Relaxed surfaces of ZnO3H4 (P1)

Miller indices refer to the conventional cell with roughly a = 6.3 Å, b = 6.0 Å, c = 6.4 Å, alpha = 102.2°, beta = 102.6°, gamma = 92.3°. A slab's termination, or an adsorbate's site, needn't be the most stable one. Unless it was free, the lattice is the bulk crystal's, which may come from another functional.

A (01-1) slab (36 H, 27 O and 9 Zn atoms), relaxed in r2SCAN with the first 29 atoms held:
72
Lattice="6.3127 0 0 -1.642 7.6179 0 0 0 28.1054" pbc="T T F"
H 2.94 2.863 11.242
Zn -0.787 6.896 11.582
H 4.762 0.295 11.747
H 1.474 6.605 11.949
H -0.373 3.152 12.111
H 3.228 4.519 12.402
O 0.782 6.049 12.369
O 6.077 0.301 12.829
H -0.237 1.285 12.83
O 3.011 3.688 12.872
O 5.594 2.899 13
H 3.909 3.36 13.113
H -0.126 3.338 13.667
H 1.752 3.636 14.26
Zn 1.129 5.859 14.284
Zn 4.33 7.502 14.707
O 0.964 3.934 14.754
O 2.91 6.212 15.081
O -0.134 7.018 15.284
H 4.91 2.003 15.454
H 3.542 4.516 15.485
H 1.956 0.205 15.585
O 5.612 1.453 15.834
O 3.882 3.656 15.809
H 2.713 6.421 16.019
Zn 0.628 2.835 16.359
H 4.534 3.852 16.523
H 2.889 2.545 16.725
H -0.601 6.709 16.888
H 1.256 2.96 7.114
H 4.615 7.235 7.224
H 2.65 0.969 7.56
O 1.945 2.683 7.722
O 2.8 0.031 7.794
H 3.149 3.693 7.798
H 3.872 5.171 7.849
H 2.12 7.526 7.844
O 4.008 4.213 7.988
O 4.023 7.015 7.95
H 4.513 7.341 8.746
H 0.136 7.606 9.346
Zn 1.388 2.26 9.521
O 1.056 0.343 9.907
Zn 4.501 3.923 9.884
O 3.166 2.574 10.343
O 0.045 3.458 10.356
H 0.487 4.269 10.645
H 3.759 0.937 10.713
H 3.491 6.071 10.669
O 4.113 0.077 11.034
O 4.212 5.507 10.992
H 4.312 0.412 17.127
O 2.187 1.985 17.122
O 2.36 7.202 17.532
O -0.452 3.894 17.586
H -0.245 4.849 17.578
O -0.284 6.563 17.817
H 0.66 6.867 17.768
H 2.862 7.179 18.445
Zn 2.426 1.819 19.037
Zn -0.643 3.541 19.496
O 4.161 2.345 19.829
Zn -1.007 6.867 19.817
O 3.49 7.357 19.765
H 4.967 0.692 19.871
O 1.054 2.811 20.021
O 2.212 0.238 20.192
H 1.393 7.352 20.265
O 5.184 5.083 20.558
H 3.95 2.376 20.767
H 4.258 5.01 20.809
H 1.037 2.434 20.905

A (001) slab (24 H, 18 O and 6 Zn atoms), relaxed in r2SCAN with the first 18 atoms held:
48
Lattice="5.9601 0 0 -0.2407 6.3081 0 0 0 26.7942" pbc="T T F"
O 3.368 6.222 11.841
H 3.004 0.679 11.897
H 4.443 2.526 11.872
H 2.182 5.086 12.012
O 1.408 4.463 12.059
H 1.838 2.793 12.361
O 1.875 1.897 12.768
H 0.834 4.787 12.792
H 0.08 1.757 13.08
O 5.156 1.921 13.472
Zn 4.375 0.109 13.666
H 1.986 2.118 13.715
O 5.675 5.212 13.998
H 0.419 5.687 14.464
Zn 5.572 3.358 14.731
O 2.725 6.016 14.962
O 1.465 3.068 15.316
H 2.935 0.399 15.659
H 1.273 3.229 6.797
O 0.563 3.361 7.432
O 1.379 0.369 7.789
H 2.276 0.715 7.881
Zn 0.041 1.677 8.119
Zn 1.073 4.885 8.599
O 4.403 1.174 8.939
O 2.892 4.576 9.143
H 4.24 1.852 9.644
H 2.954 3.802 9.718
O 5.749 4.891 10.038
Zn 4.056 5.849 10.064
H 4.895 3.525 10.728
H 0.37 4.874 10.842
O 4.209 2.866 10.977
H 1.589 2.338 15.949
Zn 2.656 4.421 16.128
O 4.343 3.408 16.202
H 3.516 2.048 16.912
H 4.828 3.733 17.004
O 2.806 1.416 17.171
O 2.084 4.924 17.88
H 2.439 1.796 18.018
H 2.327 5.848 18.007
H 0.532 4.65 18.209
O 5.588 4.249 18.397
H 5.074 4.902 18.878
H 2.164 3.574 18.979
O 1.967 2.678 19.342
H 1.01 2.715 19.453

A (010) slab (24 H, 18 O and 6 Zn atoms), relaxed in r2SCAN with the first 18 atoms held:
48
Lattice="6.3127 0 0 -1.4147 6.2692 0 0 0 25.0781" pbc="T T F"
H 4.752 3.476 11.014
H -0.646 5.19 11.019
O 4.406 2.636 11.397
H 2.721 2.848 11.822
O 1.824 3.244 11.915
O 3.01 5.809 12.131
H 4.999 2.411 12.163
H 2.041 4.14 12.244
H 3.722 0.185 12.304
H 0.564 2.152 12.774
O -0.224 1.969 13.322
O -0.405 5.157 13.388
Zn 5.753 0.035 13.524
H 0.287 5.837 13.54
O 2.695 0.985 13.794
H 2.355 1.79 14.238
H 3.347 0.568 14.405
Zn -0.058 3.574 14.484
H 0.555 3.45 6.812
O -0.017 3.368 7.581
H 2.097 0.924 7.652
O 1.334 0.325 7.787
O 2.985 2.468 7.801
Zn 0.041 1.604 8.241
H 3.688 2.052 8.334
H 2.665 3.213 8.351
Zn 0.251 4.948 8.74
O 4.893 1.121 9.324
O 2.015 4.506 9.478
H 4.741 1.735 10.1
O -1.076 4.918 10.195
Zn 3.395 5.663 10.237
H 1.824 3.939 10.261
O 1.752 3.171 15.147
O 3.253 6.088 15.121
H 4.957 0.407 15.868
H 1.613 2.569 15.911
O 4.972 3.707 15.976
Zn 3.053 4.384 16.044
H -0.882 4.219 16.655
H 5.079 2.179 16.867
O 5.268 1.29 17.238
H -0.105 1.347 17.5
O 1.678 1.799 17.579
H 2.422 1.219 17.772
O 2.296 4.259 17.777
H 1.957 2.735 17.864
H 2.746 4.715 18.49

A (011) slab (36 H, 27 O and 9 Zn atoms), relaxed in r2SCAN with the first 27 atoms held:
72
Lattice="6.3127 0 0 -1.1874 9.5664 0 0 0 25.3653" pbc="T T F"
Zn 0.169 4.201 10.774
H 2.535 7.813 10.788
O -0.178 6.124 10.862
O 1.95 3.423 11.167
H 1.753 2.498 11.425
H 0.514 6.573 11.395
O 4.406 0.745 11.554
Zn 4.565 6.954 11.666
H 4.752 1.646 11.759
H 4.999 0.102 12.027
H 2.721 0.657 12.02
O 5.219 3.264 11.983
O 1.824 0.915 12.335
Zn 3.37 3.865 12.437
H -0.623 9.092 12.355
O 1.507 7.546 12.457
H 2.159 6.843 12.691
O 4.902 8.614 12.68
H 5.667 3.005 12.803
O 3.475 5.763 12.753
H 2.041 1.427 13.14
H 1.167 7.915 13.299
H 3.474 5.813 13.737
O 3.01 2.822 14.062
H 2.307 3.231 14.592
Zn 5.067 9.184 14.577
O 5.907 1.541 14.666
O 2.452 8.016 7.341
O 4.523 5.187 7.362
H 2.308 7.05 7.405
H 5.001 6.022 7.469
O 1.503 0.976 7.593
H 2.248 1.594 7.772
Zn 0.78 8.729 7.763
H 5.046 4.551 7.886
H 2.944 5.183 8.02
O 2.067 5.473 8.381
O -0.655 7.666 8.41
Zn 0.112 1.862 8.516
H 0.815 4.2 8.517
O 3.188 2.718 8.735
Zn 3.831 8.334 8.703
O 0.04 3.692 8.852
H 3.813 2.007 8.969
O 5.055 0.691 9.052
H 2.309 5.939 9.205
H -0.388 7.097 9.164
H 2.785 3.018 9.581
H 4.853 0.718 10.039
O 3.215 7.365 10.257
O 0.555 8.456 14.964
H 0.306 2.017 15.137
O 3.144 5.837 15.273
H 0.395 7.552 15.302
Zn 4.39 2.479 15.474
H 3.424 6.739 15.538
H 3.756 5.136 15.782
O 3.738 8.43 15.809
H 1.574 5.798 15.908
O 1.261 3.123 16.129
O 4.557 4.129 16.378
H 5.429 4.54 16.425
O 0.69 5.841 16.352
Zn 1.867 9.006 16.384
H 1.117 3.997 16.535
H 1.946 2.623 16.614
O 3.267 1.359 16.702
H 4.174 8.273 16.654
H 0.869 6.479 17.098
H 3.614 1.482 17.59
O 1.484 7.853 17.828
H 1.148 8.241 18.636
